Relaxed structures from a DFT study of these cases:
- (dimethylamino)dimethyl(3,3,3-trifluoropropyl)silane adsorbed on amorphous Al2O3 with 7.2 OH per nm²
- the reaction O-H* + SiMe2(C2H4CF3)(NMe2) → O-SiMe2(C2H4CF3)* + HNMe2 (SiMe2(C2H4CF3)(NMe2) = (dimethylamino)dimethyl(3,3,3-trifluoropropyl)silane) on amorphous Al2O3 with 7.2 OH per nm²
- the reaction SiMe2(C2H4CF3)(NMe2) → SiMe2(C2H4CF3)* + NMe2* (SiMe2(C2H4CF3)(NMe2) = (dimethylamino)dimethyl(3,3,3-trifluoropropyl)silane) on amorphous Al2O3 with 7.2 OH per nm²

They can include metastable forms and reference structures, such as a clean host or a free molecule. Learned potentials proposed many of the starting structures, and made any amorphous part.

A slab (Al36C7F3H30NO61Si), relaxed in r2SCAN+rVV10 with the first 52 atoms held:
139
Lattice="10.3634 0 0 -0.0736 10.699 0 0 0 35" pbc="T T F"
H 0.559 4.656 6
H 9.607 0.713 6.198
H 5.632 10.403 6.731
O 0.467 5.129 6.828
O 9.748 10.666 6.761
H 9.216 6.821 7.071
O 5.081 10.394 7.52
H 5.85 3.325 7.611
H 1.074 0.032 7.696
O 8.667 6.339 7.703
O 9.895 2.857 7.856
O 7.309 9.059 7.923
O 7.394 1.112 8.008
O 5.21 2.731 8.013
O 2.407 3.369 8.13
Al 9.449 4.684 8.081
Al 1.776 5.05 8.104
O 2.843 6.349 8.106
Al 8.641 10.293 8.097
O 1.708 0.529 8.281
Al 1.059 2.227 8.485
Al 5.694 1.061 8.626
O 7.882 4.029 8.639
O 9.609 8.793 8.656
Al 8.473 2.212 8.85
Al 5.698 9.097 8.78
Al 8.071 7.672 8.858
O 3.776 9.044 9.201
Al 3.864 3.176 9.336
O 0.419 4.942 9.326
O 9.387 0.712 9.424
Al 3.141 7.388 9.432
O 4.031 1.361 9.509
O 6.329 7.542 9.528
Al 2.936 10.63 9.5
O 5.972 10.427 9.972
Al 6.879 4.149 10.114
O 0.801 2.328 10.245
O 5.134 4.168 10.174
Al 10.305 8.272 10.16
O 1.593 7.613 10.329
O 9.011 7.104 10.36
O 7.605 2.534 10.503
O 2.728 4.054 10.619
Al 0.226 0.58 10.739
O 4.096 6.629 10.674
Al 0.954 4.024 10.782
O 1.936 10.629 10.955
O 7.274 5.504 11.122
Al 5.875 6.843 11.183
O 9.971 9.604 11.252
Al 4.009 4.947 11.604
Al 5.891 10.124 11.645
Al 8.892 5.928 11.723
O 10.06 4.542 11.959
Al 8.021 1.829 12.093
Al 1.99 7.277 12.075
O 9.736 1.328 12.185
O 6.364 8.44 12.193
O 4.378 10.543 12.492
O 6.864 0.585 12.583
O 2.472 5.65 12.563
O 5.241 5.971 12.618
O 0.284 7.442 12.668
Al 2.542 10.399 12.681
O 4.517 3.593 12.796
Al 10.097 9.141 12.906
O 2.754 8.531 13.057
O 7.672 3.129 13.221
O 2.292 1.457 13.288
O 8.63 5.946 13.526
O 0.892 10.247 13.52
Al 0.37 1.237 13.695
Al 3.511 2.556 13.779
Al 6.04 3.345 13.803
Al 9.598 4.358 13.856
Al 7.061 8.435 13.87
Al 5.332 0.224 14.03
O 8.804 8.632 13.959
Al 2.241 5.398 14.293
Al 5.166 6.127 14.318
O 0.168 2.888 14.402
Al 9.923 7.02 14.423
O 5.056 1.91 14.498
O 0.541 5.503 14.567
O 6.561 9.926 14.745
O 9.376 0.811 14.848
H 1.592 3.341 14.792
O 2.559 3.706 14.779
O 3.508 6.542 14.86
O 6.492 7.126 14.882
Al 2.853 8.331 14.918
O 3.835 10.02 14.905
O 6.007 4.691 14.952
O 0.995 8.037 15.147
O 8.64 4.165 15.47
Al 7.571 5.615 15.552
Al 7.989 10.627 15.558
Al 9.181 2.455 15.734
H 3.848 10.105 15.873
O 8.922 6.839 15.983
H 0.835 8.351 16.045
O 7.517 1.569 16.13
H 8.643 7.716 16.326
H 6.789 1.839 16.687
O 3.054 8.553 16.684
O 8.38 9.476 16.8
H 0.258 5.075 16.911
H 5.738 3.895 16.981
H 5.008 6.26 17.041
H 3.024 7.767 17.229
O 9.912 2.195 17.289
H 6.176 7.53 17.423
H 0.471 2.384 17.452
F 2.746 5.39 17.456
H 8.916 9.829 17.513
N 6.934 5.542 17.575
C 5.827 6.539 17.702
C 6.358 4.186 17.828
C 0.44 5.39 17.94
H 0.498 6.482 17.924
H 7.174 3.471 17.954
C 1.81 4.929 18.329
F 1.952 3.584 18.354
H 9.265 7.989 18.524
H 9.53 3.818 18.664
H 5.744 4.188 18.73
H 5.43 6.559 18.723
C 9.711 4.877 18.872
Si 8.113 5.837 18.962
H 7.648 8.303 19.143
C 8.505 7.636 19.217
F 2.189 5.37 19.549
H 10.059 4.938 19.913
H 8.912 7.718 20.229
C 7.264 5.231 20.521
H 7.233 4.143 20.586
H 6.247 5.605 20.65
H 7.848 5.59 21.373

A slab (Al36C7F3H30NO61Si), relaxed in r2SCAN+rVV10 with the first 52 atoms held:
139
Lattice="10.3634 0 0 -0.0736 10.699 0 0 0 35" pbc="T T F"
H 0.559 4.656 6
H 9.607 0.713 6.198
H 5.632 10.403 6.731
O 0.467 5.129 6.828
O 9.748 10.666 6.761
H 9.216 6.821 7.071
O 5.081 10.394 7.52
H 5.85 3.325 7.611
H 1.074 0.032 7.696
O 8.667 6.339 7.703
O 9.895 2.857 7.856
O 7.309 9.059 7.923
O 7.394 1.112 8.008
O 5.21 2.731 8.013
O 2.407 3.369 8.13
Al 9.449 4.684 8.081
Al 1.776 5.05 8.104
O 2.843 6.349 8.106
Al 8.641 10.293 8.097
O 1.708 0.529 8.281
Al 1.059 2.227 8.485
Al 5.694 1.061 8.626
O 7.882 4.029 8.639
O 9.609 8.793 8.656
Al 8.473 2.212 8.85
Al 5.698 9.097 8.78
Al 8.071 7.672 8.858
O 3.776 9.044 9.201
Al 3.864 3.176 9.336
O 0.419 4.942 9.326
O 9.387 0.712 9.424
Al 3.141 7.388 9.432
O 4.031 1.361 9.509
O 6.329 7.542 9.528
Al 2.936 10.63 9.5
O 5.972 10.427 9.972
Al 6.879 4.149 10.114
O 0.801 2.328 10.245
O 5.134 4.168 10.174
Al 10.305 8.272 10.16
O 1.593 7.613 10.329
O 9.011 7.104 10.36
O 7.605 2.534 10.503
O 2.728 4.054 10.619
Al 0.226 0.58 10.739
O 4.096 6.629 10.674
Al 0.954 4.024 10.782
O 1.936 10.629 10.955
O 7.274 5.504 11.122
Al 5.875 6.843 11.183
O 9.971 9.604 11.252
Al 4.009 4.947 11.604
Al 5.914 10.124 11.65
Al 8.89 5.941 11.707
O 10.032 4.534 11.944
Al 8.037 1.831 12.087
Al 1.979 7.265 12.076
O 9.759 1.339 12.198
O 6.377 8.432 12.198
O 4.406 10.526 12.507
O 6.904 0.575 12.585
O 2.462 5.643 12.556
O 5.235 5.975 12.627
O 0.253 7.426 12.644
Al 2.567 10.394 12.679
O 4.539 3.565 12.771
Al 10.101 9.127 12.903
O 2.738 8.529 13.049
O 7.7 3.142 13.216
O 2.318 1.442 13.318
O 8.59 5.969 13.5
O 0.901 10.229 13.516
Al 0.431 1.218 13.68
Al 3.507 2.599 13.838
Al 6.041 3.341 13.791
Al 9.521 4.369 13.81
Al 7.049 8.411 13.883
O 8.794 8.686 13.98
Al 5.35 0.216 14.056
Al 2.226 5.34 14.291
Al 5.118 6.114 14.328
O 0.236 2.923 14.354
Al 9.912 6.993 14.413
O 5.088 1.904 14.503
O 0.508 5.481 14.524
H 1.157 3.278 14.656
O 2.619 3.739 14.801
O 6.601 9.921 14.768
O 9.453 0.881 14.866
O 3.459 6.563 14.856
O 6.441 7.122 14.913
Al 2.809 8.331 14.914
O 3.857 9.981 14.911
O 5.986 4.681 14.962
O 0.933 8.041 15.125
O 8.61 4.132 15.426
Al 8.117 10.545 15.506
Al 7.522 5.596 15.558
Al 9.156 2.457 15.81
O 8.888 6.8 15.932
H 0.652 8.581 15.874
H 3.814 10.153 15.864
O 7.626 1.438 16.231
H 8.698 7.667 16.348
O 2.943 8.588 16.686
O 8.692 9.427 16.731
H 6.87 1.595 16.796
H 3.86 5.695 16.962
H 5.628 8.349 16.959
H 5.959 3.644 17.129
H 2.521 7.9 17.203
O 10.017 2.417 17.31
H 0.451 2.935 17.416
F 5.196 0.279 17.453
H 9.039 9.846 17.523
N 7.062 5.393 17.632
H 7.613 3.364 17.761
C 6.706 3.958 17.856
H 9.153 5.109 17.851
C 4.096 5.668 18.026
C 5.94 8.191 17.994
H 6.997 8.467 18.04
H 4 4.639 18.377
C 8.345 5.614 18.378
Si 5.758 6.387 18.444
H 8.573 6.677 18.438
H 3.337 6.258 18.548
H 4.053 8.959 18.74
C 5.392 10.554 18.72
F 6.757 0.188 18.948
H 6.321 3.798 18.868
C 5.121 9.093 18.92
H 8.264 5.203 19.387
F 4.72 0.622 19.538
H 5.329 8.904 19.977
C 5.992 6.227 20.298
H 6.111 5.194 20.63
H 6.846 6.798 20.668
H 5.098 6.613 20.796

A slab (Al36C7F3H30NO61Si), relaxed in r2SCAN+rVV10 with the first 52 atoms held:
139
Lattice="10.3634 0 0 -0.0736 10.699 0 0 0 35" pbc="T T F"
H 0.559 4.656 6
H 9.607 0.713 6.198
H 5.632 10.403 6.731
O 0.467 5.129 6.828
O 9.748 10.666 6.761
H 9.216 6.821 7.071
O 5.081 10.394 7.52
H 5.85 3.325 7.611
H 1.074 0.032 7.696
O 8.667 6.339 7.703
O 9.895 2.857 7.856
O 7.309 9.059 7.923
O 7.394 1.112 8.008
O 5.21 2.731 8.013
O 2.407 3.369 8.13
Al 9.449 4.684 8.081
Al 1.776 5.05 8.104
O 2.843 6.349 8.106
Al 8.641 10.293 8.097
O 1.708 0.529 8.281
Al 1.059 2.227 8.485
Al 5.694 1.061 8.626
O 7.882 4.029 8.639
O 9.609 8.793 8.656
Al 8.473 2.212 8.85
Al 5.698 9.097 8.78
Al 8.071 7.672 8.858
O 3.776 9.044 9.201
Al 3.864 3.176 9.336
O 0.419 4.942 9.326
O 9.387 0.712 9.424
Al 3.141 7.388 9.432
O 4.031 1.361 9.509
O 6.329 7.542 9.528
Al 2.936 10.63 9.5
O 5.972 10.427 9.972
Al 6.879 4.149 10.114
O 0.801 2.328 10.245
O 5.134 4.168 10.174
Al 10.305 8.272 10.16
O 1.593 7.613 10.329
O 9.011 7.104 10.36
O 7.605 2.534 10.503
O 2.728 4.054 10.619
Al 0.226 0.58 10.739
O 4.096 6.629 10.674
Al 0.954 4.024 10.782
O 1.936 10.629 10.955
O 7.274 5.504 11.122
Al 5.875 6.843 11.183
O 9.971 9.604 11.252
Al 4.009 4.947 11.604
Al 5.891 10.12 11.639
Al 8.89 5.931 11.71
O 10.049 4.546 11.95
Al 8.022 1.818 12.087
Al 1.993 7.266 12.078
O 9.743 1.32 12.216
O 6.373 8.447 12.19
O 4.394 10.539 12.491
O 6.887 0.558 12.583
O 2.48 5.649 12.569
O 5.235 5.973 12.619
O 4.531 3.559 12.747
O 0.27 7.423 12.661
Al 2.558 10.406 12.69
Al 10.103 9.129 12.897
O 2.733 8.542 13.049
O 7.661 3.127 13.188
O 2.321 1.431 13.327
O 8.607 5.915 13.53
O 0.876 10.237 13.545
Al 0.396 1.219 13.721
Al 3.507 2.596 13.822
Al 6.026 3.344 13.762
Al 9.644 4.34 13.821
Al 7.068 8.492 13.866
O 8.815 8.63 13.948
Al 5.367 0.241 14.027
O 0.325 2.928 14.301
Al 2.272 5.354 14.313
Al 5.137 6.142 14.323
Al 9.974 7.023 14.435
O 5.09 1.918 14.489
O 0.549 5.491 14.531
H 1.236 3.257 14.636
O 2.682 3.756 14.812
O 6.495 7.146 14.818
O 6.621 9.974 14.786
O 6.044 4.711 14.905
O 3.499 6.58 14.867
Al 2.855 8.336 14.914
O 3.883 9.99 14.879
O 9.389 0.962 14.952
Al 7.639 5.641 15.18
O 1.003 8.034 15.153
O 8.635 4.118 15.383
Al 8.057 10.626 15.637
H 3.859 10.12 15.84
O 8.918 6.761 15.922
Al 9.045 2.485 15.953
H 0.893 8.241 16.09
H 8.652 7.605 16.342
O 7.558 1.459 16.442
H 3.676 1.575 16.579
O 2.988 8.592 16.694
O 8.579 9.399 16.761
H 5.443 3.679 17.041
H 6.911 1.441 17.19
H 3.21 7.826 17.223
F 6.981 5.817 17.346
O 10.041 2.534 17.361
H 9.202 9.669 17.439
H 2.934 0.215 17.466
C 3.205 1.273 17.518
H 2.271 1.836 17.612
H 0.102 3.371 17.551
F 4.831 6.096 17.568
H 4.951 9.865 17.676
C 5.708 3.946 18.067
C 5.876 5.432 18.09
H 6.669 9.694 18.065
H 6.696 3.525 18.268
C 5.713 10.086 18.424
N 5.888 0.834 18.673
H 3.724 3.98 18.919
Si 4.329 1.619 18.953
C 4.677 3.463 19.083
H 7.899 0.805 19.31
F 6.096 5.934 19.311
H 5.448 9.534 19.339
C 6.911 1.081 19.693
H 6.946 2.138 19.963
H 4.998 3.722 20.096
C 3.55 1.036 20.548
H 3.244 10.669 20.506
H 6.729 0.502 20.609
H 2.609 1.565 20.725
H 4.195 1.209 21.412

A slab (Al36C7F3H30NO61Si), relaxed in r2SCAN+rVV10 with the first 52 atoms held:
139
Lattice="10.3634 0 0 -0.0736 10.699 0 0 0 35" pbc="T T F"
H 0.559 4.656 6
H 9.607 0.713 6.198
H 5.632 10.403 6.731
O 0.467 5.129 6.828
O 9.748 10.666 6.761
H 9.216 6.821 7.071
O 5.081 10.394 7.52
H 5.85 3.325 7.611
H 1.074 0.032 7.696
O 8.667 6.339 7.703
O 9.895 2.857 7.856
O 7.309 9.059 7.923
O 7.394 1.112 8.008
O 5.21 2.731 8.013
O 2.407 3.369 8.13
Al 9.449 4.684 8.081
Al 1.776 5.05 8.104
O 2.843 6.349 8.106
Al 8.641 10.293 8.097
O 1.708 0.529 8.281
Al 1.059 2.227 8.485
Al 5.694 1.061 8.626
O 7.882 4.029 8.639
O 9.609 8.793 8.656
Al 8.473 2.212 8.85
Al 5.698 9.097 8.78
Al 8.071 7.672 8.858
O 3.776 9.044 9.201
Al 3.864 3.176 9.336
O 0.419 4.942 9.326
O 9.387 0.712 9.424
Al 3.141 7.388 9.432
O 4.031 1.361 9.509
O 6.329 7.542 9.528
Al 2.936 10.63 9.5
O 5.972 10.427 9.972
Al 6.879 4.149 10.114
O 0.801 2.328 10.245
O 5.134 4.168 10.174
Al 10.305 8.272 10.16
O 1.593 7.613 10.329
O 9.011 7.104 10.36
O 7.605 2.534 10.503
O 2.728 4.054 10.619
Al 0.226 0.58 10.739
O 4.096 6.629 10.674
Al 0.954 4.024 10.782
O 1.936 10.629 10.955
O 7.274 5.504 11.122
Al 5.875 6.843 11.183
O 9.971 9.604 11.252
Al 4.009 4.947 11.604
Al 5.887 10.122 11.642
Al 8.891 5.931 11.699
O 10.057 4.55 11.952
Al 8.016 1.816 12.089
Al 1.993 7.268 12.084
O 9.743 1.324 12.213
O 6.373 8.449 12.184
O 4.388 10.533 12.502
O 6.892 0.548 12.581
O 2.481 5.651 12.575
O 5.234 5.97 12.62
O 0.277 7.429 12.671
Al 2.551 10.399 12.687
O 4.52 3.567 12.76
Al 10.096 9.129 12.896
O 2.736 8.537 13.064
O 7.633 3.122 13.181
O 2.311 1.427 13.324
O 8.62 5.928 13.511
O 0.879 10.227 13.537
Al 0.395 1.209 13.719
Al 3.494 2.592 13.821
Al 6.013 3.331 13.782
Al 9.682 4.363 13.814
Al 7.068 8.504 13.86
Al 5.342 0.231 14.045
O 8.817 8.617 13.955
O 0.318 2.924 14.312
Al 2.275 5.358 14.32
Al 5.132 6.14 14.324
O 5.067 1.91 14.487
O 0.554 5.512 14.543
Al 9.965 7.042 14.456
H 1.239 3.25 14.648
O 2.657 3.748 14.81
O 6.499 7.139 14.785
O 6.607 9.973 14.786
O 9.408 0.931 14.939
O 6.044 4.713 14.921
O 3.501 6.576 14.886
Al 2.846 8.336 14.931
O 3.886 9.981 14.914
Al 7.642 5.634 15.093
O 0.991 8.04 15.182
O 8.654 4.145 15.342
Al 8.016 10.681 15.64
Al 9.066 2.503 15.884
O 8.859 6.748 15.943
H 3.895 10.031 15.887
H 0.919 8.214 16.13
O 7.525 1.568 16.297
H 8.557 7.591 16.336
O 2.969 8.598 16.709
H 4.173 2.75 16.836
O 8.465 9.47 16.815
H 6.78 1.762 16.958
O 10.019 2.479 17.32
H 3.255 7.869 17.26
H 3.967 1.096 17.431
H 9.19 9.711 17.395
H 5.882 9.875 17.546
H 0.176 3.247 17.556
H 5.96 4.104 17.596
F 6.046 7.163 17.585
C 4.282 2.105 17.709
N 5.678 2.104 18.163
H 3.598 2.469 18.488
C 6.106 3.471 18.477
H 4.498 9.752 18.618
C 5.583 9.901 18.599
H 7.166 3.489 18.737
H 8.513 1.168 18.916
C 5.829 7.392 18.898
F 4.506 7.186 19.107
H 7.356 8.789 19.161
H 5.532 3.911 19.303
C 6.278 8.756 19.333
Si 6.069 0.871 19.367
F 6.481 6.423 19.577
C 7.876 1.019 19.792
H 8.217 0.122 20.317
H 6.108 8.795 20.413
H 8.051 1.862 20.464
H 3.965 0.98 20.697
C 5.031 1.094 20.907
H 5.183 2.083 21.346
H 5.295 0.359 21.672

A slab (Al36C7F3H30NO61Si), relaxed in r2SCAN+rVV10 with the first 52 atoms held:
139
Lattice="10.3634 0 0 -0.0736 10.699 0 0 0 35" pbc="T T F"
H 0.559 4.656 6
H 9.607 0.713 6.198
H 5.632 10.403 6.731
O 0.467 5.129 6.828
O 9.748 10.666 6.761
H 9.216 6.821 7.071
O 5.081 10.394 7.52
H 5.85 3.325 7.611
H 1.074 0.032 7.696
O 8.667 6.339 7.703
O 9.895 2.857 7.856
O 7.309 9.059 7.923
O 7.394 1.112 8.008
O 5.21 2.731 8.013
O 2.407 3.369 8.13
Al 9.449 4.684 8.081
Al 1.776 5.05 8.104
O 2.843 6.349 8.106
Al 8.641 10.293 8.097
O 1.708 0.529 8.281
Al 1.059 2.227 8.485
Al 5.694 1.061 8.626
O 7.882 4.029 8.639
O 9.609 8.793 8.656
Al 8.473 2.212 8.85
Al 5.698 9.097 8.78
Al 8.071 7.672 8.858
O 3.776 9.044 9.201
Al 3.864 3.176 9.336
O 0.419 4.942 9.326
O 9.387 0.712 9.424
Al 3.141 7.388 9.432
O 4.031 1.361 9.509
O 6.329 7.542 9.528
Al 2.936 10.63 9.5
O 5.972 10.427 9.972
Al 6.879 4.149 10.114
O 0.801 2.328 10.245
O 5.134 4.168 10.174
Al 10.305 8.272 10.16
O 1.593 7.613 10.329
O 9.011 7.104 10.36
O 7.605 2.534 10.503
O 2.728 4.054 10.619
Al 0.226 0.58 10.739
O 4.096 6.629 10.674
Al 0.954 4.024 10.782
O 1.936 10.629 10.955
O 7.274 5.504 11.122
Al 5.875 6.843 11.183
O 9.971 9.604 11.252
Al 4.009 4.947 11.604
Al 5.914 10.124 11.65
Al 8.89 5.941 11.707
O 10.032 4.534 11.944
Al 8.038 1.831 12.087
Al 1.979 7.265 12.076
O 9.759 1.339 12.199
O 6.377 8.432 12.198
O 4.406 10.527 12.507
O 6.904 0.576 12.585
O 2.462 5.643 12.556
O 5.235 5.974 12.626
O 0.254 7.428 12.646
Al 2.567 10.395 12.678
O 4.54 3.566 12.772
Al 10.1 9.128 12.903
O 2.74 8.529 13.049
O 7.701 3.143 13.216
O 2.318 1.443 13.318
O 8.591 5.971 13.5
O 0.902 10.229 13.515
Al 0.431 1.218 13.68
Al 3.507 2.599 13.838
Al 6.042 3.34 13.791
Al 9.52 4.37 13.81
Al 7.049 8.411 13.883
O 8.794 8.687 13.981
Al 5.348 0.216 14.056
Al 2.225 5.34 14.291
Al 5.12 6.113 14.328
O 0.235 2.923 14.355
Al 9.914 6.994 14.413
O 5.087 1.904 14.504
O 0.508 5.481 14.524
H 1.155 3.278 14.657
O 2.618 3.739 14.802
O 6.599 9.921 14.766
O 9.454 0.88 14.867
O 3.461 6.559 14.855
O 6.442 7.121 14.913
Al 2.812 8.329 14.911
O 3.853 9.984 14.911
O 5.987 4.681 14.962
O 0.939 8.041 15.124
O 8.611 4.134 15.426
Al 8.115 10.545 15.506
Al 7.523 5.598 15.557
Al 9.156 2.457 15.809
O 8.889 6.802 15.932
H 0.671 8.552 15.898
H 3.819 10.149 15.866
O 7.623 1.441 16.227
H 8.697 7.669 16.346
O 2.956 8.573 16.684
O 8.677 9.427 16.735
H 6.863 1.601 16.784
H 3.863 5.661 16.96
H 5.612 8.342 16.962
H 5.967 3.64 17.131
H 2.607 7.842 17.195
O 10.013 2.418 17.311
H 0.452 2.927 17.416
F 5.205 0.276 17.455
H 9.009 9.846 17.533
N 7.063 5.393 17.633
H 7.624 3.366 17.758
C 6.715 3.956 17.857
H 9.154 5.116 17.856
C 4.096 5.647 18.024
C 5.929 8.184 17.995
H 6.988 8.458 18.034
H 4.006 4.621 18.385
C 8.343 5.621 18.38
Si 5.752 6.379 18.444
H 8.569 6.684 18.436
H 3.329 6.234 18.541
H 4.05 8.967 18.746
C 5.405 10.55 18.722
F 6.773 0.17 18.943
H 6.333 3.793 18.87
C 5.12 9.091 18.924
H 8.262 5.214 19.39
F 4.745 0.628 19.542
H 5.328 8.901 19.98
C 5.982 6.216 20.299
H 6.108 5.183 20.626
H 6.83 6.793 20.672
H 5.083 6.593 20.794

A slab (Al36C7F3H30NO61Si), relaxed in r2SCAN+rVV10 with the first 52 atoms held:
139
Lattice="10.3634 0 0 -0.0736 10.699 0 0 0 35" pbc="T T F"
H 0.559 4.656 6
H 9.607 0.713 6.198
H 5.632 10.403 6.731
O 0.467 5.129 6.828
O 9.748 10.666 6.761
H 9.216 6.821 7.071
O 5.081 10.394 7.52
H 5.85 3.325 7.611
H 1.074 0.032 7.696
O 8.667 6.339 7.703
O 9.895 2.857 7.856
O 7.309 9.059 7.923
O 7.394 1.112 8.008
O 5.21 2.731 8.013
O 2.407 3.369 8.13
Al 9.449 4.684 8.081
Al 1.776 5.05 8.104
O 2.843 6.349 8.106
Al 8.641 10.293 8.097
O 1.708 0.529 8.281
Al 1.059 2.227 8.485
Al 5.694 1.061 8.626
O 7.882 4.029 8.639
O 9.609 8.793 8.656
Al 8.473 2.212 8.85
Al 5.698 9.097 8.78
Al 8.071 7.672 8.858
O 3.776 9.044 9.201
Al 3.864 3.176 9.336
O 0.419 4.942 9.326
O 9.387 0.712 9.424
Al 3.141 7.388 9.432
O 4.031 1.361 9.509
O 6.329 7.542 9.528
Al 2.936 10.63 9.5
O 5.972 10.427 9.972
Al 6.879 4.149 10.114
O 0.801 2.328 10.245
O 5.134 4.168 10.174
Al 10.305 8.272 10.16
O 1.593 7.613 10.329
O 9.011 7.104 10.36
O 7.605 2.534 10.503
O 2.728 4.054 10.619
Al 0.226 0.58 10.739
O 4.096 6.629 10.674
Al 0.954 4.024 10.782
O 1.936 10.629 10.955
O 7.274 5.504 11.122
Al 5.875 6.843 11.183
O 9.971 9.604 11.252
Al 4.009 4.947 11.604
Al 5.892 10.119 11.639
Al 8.892 5.93 11.707
O 10.05 4.546 11.95
Al 8.02 1.819 12.088
Al 1.991 7.266 12.079
O 9.743 1.324 12.212
O 6.373 8.445 12.187
O 4.395 10.534 12.492
O 6.889 0.555 12.582
O 2.484 5.653 12.576
O 5.234 5.976 12.623
O 4.528 3.564 12.75
O 0.266 7.416 12.657
Al 2.559 10.407 12.687
Al 10.105 9.125 12.897
O 2.727 8.543 13.051
O 7.651 3.129 13.183
O 2.324 1.432 13.327
O 8.606 5.909 13.528
O 0.878 10.237 13.541
Al 0.399 1.22 13.715
Al 3.506 2.599 13.825
Al 6.021 3.346 13.768
Al 9.65 4.336 13.82
Al 7.068 8.489 13.862
O 8.815 8.622 13.947
Al 5.368 0.238 14.027
O 0.335 2.928 14.292
Al 2.271 5.362 14.32
Al 5.131 6.15 14.325
Al 9.962 7.019 14.438
O 5.09 1.916 14.479
O 0.547 5.491 14.535
H 1.239 3.258 14.635
O 2.692 3.766 14.821
O 6.499 7.141 14.813
O 6.623 9.969 14.781
O 9.393 0.959 14.934
O 6.033 4.714 14.917
O 3.495 6.595 14.886
Al 2.835 8.353 14.917
O 3.891 9.991 14.885
O 0.982 8.033 15.144
Al 7.636 5.627 15.158
O 8.634 4.107 15.375
Al 8.064 10.622 15.624
H 3.855 10.106 15.85
O 8.898 6.74 15.929
Al 9.039 2.473 15.955
H 0.876 8.274 16.074
H 8.626 7.584 16.345
O 7.565 1.446 16.439
H 4.164 1.677 16.626
O 2.898 8.674 16.693
O 8.573 9.394 16.756
H 4.709 4.36 17.141
H 7.034 1.319 17.277
H 3.153 7.948 17.261
O 10.041 2.507 17.358
H 9.234 9.653 17.401
H 0.153 3.318 17.539
F 6.926 5.767 17.503
F 5.062 6.883 17.489
C 3.676 1.595 17.601
H 2.892 2.356 17.633
H 3.177 0.625 17.674
H 4.935 9.879 17.875
C 5.717 5.906 18.142
C 4.955 4.616 18.175
H 6.614 9.41 18.172
H 6.699 3.381 18.285
C 5.771 9.981 18.569
N 6.229 0.69 18.73
H 4.018 4.824 18.7
C 5.77 3.516 18.849
Si 4.916 1.839 18.961
H 8.202 0.221 19.286
F 6.01 6.377 19.364
H 5.472 9.528 19.526
C 7.357 0.807 19.658
H 7.69 1.843 19.733
H 6.064 3.839 19.853
C 4.1 1.647 20.632
H 7.108 0.441 20.664
H 3.626 0.668 20.729
H 3.318 2.399 20.767
H 4.812 1.761 21.452

A slab (Al36C5F3H23O61Si), relaxed in r2SCAN+rVV10 with the first 52 atoms held:
129
Lattice="10.3634 0 0 -0.0736 10.699 0 0 0 35" pbc="T T F"
H 0.559 4.656 6
H 9.607 0.713 6.198
H 5.632 10.403 6.731
O 0.467 5.129 6.828
O 9.748 10.666 6.761
H 9.216 6.821 7.071
O 5.081 10.394 7.52
H 5.85 3.325 7.611
H 1.074 0.032 7.696
O 8.667 6.339 7.703
O 9.895 2.857 7.856
O 7.309 9.059 7.923
O 7.394 1.112 8.008
O 5.21 2.731 8.013
O 2.407 3.369 8.13
Al 9.449 4.684 8.081
Al 1.776 5.05 8.104
O 2.843 6.349 8.106
Al 8.641 10.293 8.097
O 1.708 0.529 8.281
Al 1.059 2.227 8.485
Al 5.694 1.061 8.626
O 7.882 4.029 8.639
O 9.609 8.793 8.656
Al 8.473 2.212 8.85
Al 5.698 9.097 8.78
Al 8.071 7.672 8.858
O 3.776 9.044 9.201
Al 3.864 3.176 9.336
O 0.419 4.942 9.326
O 9.387 0.712 9.424
Al 3.141 7.388 9.432
O 4.031 1.361 9.509
O 6.329 7.542 9.528
Al 2.936 10.63 9.5
O 5.972 10.427 9.972
Al 6.879 4.149 10.114
O 0.801 2.328 10.245
O 5.134 4.168 10.174
Al 10.305 8.272 10.16
O 1.593 7.613 10.329
O 9.011 7.104 10.36
O 7.605 2.534 10.503
O 2.728 4.054 10.619
Al 0.226 0.58 10.739
O 4.096 6.629 10.674
Al 0.954 4.024 10.782
O 1.936 10.629 10.955
O 7.274 5.504 11.122
Al 5.875 6.843 11.183
O 9.971 9.604 11.252
Al 4.009 4.947 11.604
Al 5.889 10.128 11.644
Al 8.891 5.933 11.712
O 10.046 4.538 11.952
Al 8.027 1.817 12.084
Al 1.989 7.263 12.079
O 9.752 1.331 12.208
O 6.367 8.453 12.196
O 4.393 10.544 12.507
O 6.893 0.562 12.577
O 2.472 5.644 12.563
O 5.234 5.969 12.617
O 0.263 7.413 12.658
Al 2.556 10.399 12.686
O 4.524 3.557 12.752
Al 10.098 9.12 12.897
O 2.731 8.538 13.051
O 7.668 3.132 13.181
O 2.315 1.43 13.328
O 8.598 5.907 13.532
O 0.879 10.227 13.535
Al 0.403 1.208 13.706
Al 3.506 2.591 13.83
Al 6.028 3.345 13.753
Al 9.622 4.33 13.816
Al 7.063 8.502 13.876
O 8.812 8.62 13.952
Al 5.352 0.236 14.054
Al 2.259 5.349 14.307
Al 5.132 6.147 14.321
O 0.299 2.907 14.352
Al 9.961 7.013 14.443
O 5.096 1.923 14.499
O 0.535 5.478 14.525
H 1.23 3.251 14.655
O 2.646 3.741 14.805
O 6.487 7.15 14.818
O 6.633 9.998 14.796
O 9.384 0.931 14.906
O 6.042 4.712 14.894
O 3.488 6.57 14.855
Al 2.848 8.328 14.92
O 3.892 9.984 14.908
Al 7.632 5.63 15.182
O 0.993 8.022 15.153
O 8.626 4.097 15.387
Al 8.082 10.618 15.652
Al 9.164 2.475 15.906
O 8.901 6.743 15.931
H 3.897 10.035 15.882
H 0.879 8.251 16.085
H 8.631 7.59 16.347
O 7.7 1.433 16.596
O 2.989 8.593 16.687
O 8.55 9.352 16.751
H 5.541 3.65 16.902
H 3.192 7.846 17.248
H 4.726 1.089 17.258
O 10.154 2.488 17.317
H 0.448 3.176 17.421
F 6.876 5.832 17.392
F 4.707 6.013 17.42
H 9.077 9.592 17.514
H 5.429 10.232 17.612
C 5.373 0.561 17.965
C 5.623 3.897 17.963
C 5.729 5.386 18.03
Si 7.015 1.422 18.128
H 4.678 3.622 18.436
H 7.748 3.712 18.365
C 6.811 3.21 18.634
H 4.844 0.505 18.92
H 9.166 0.885 19.18
F 5.81 5.869 19.274
H 7.986 10.187 19.294
C 8.133 0.575 19.351
H 6.727 3.285 19.721
H 7.863 0.863 20.371
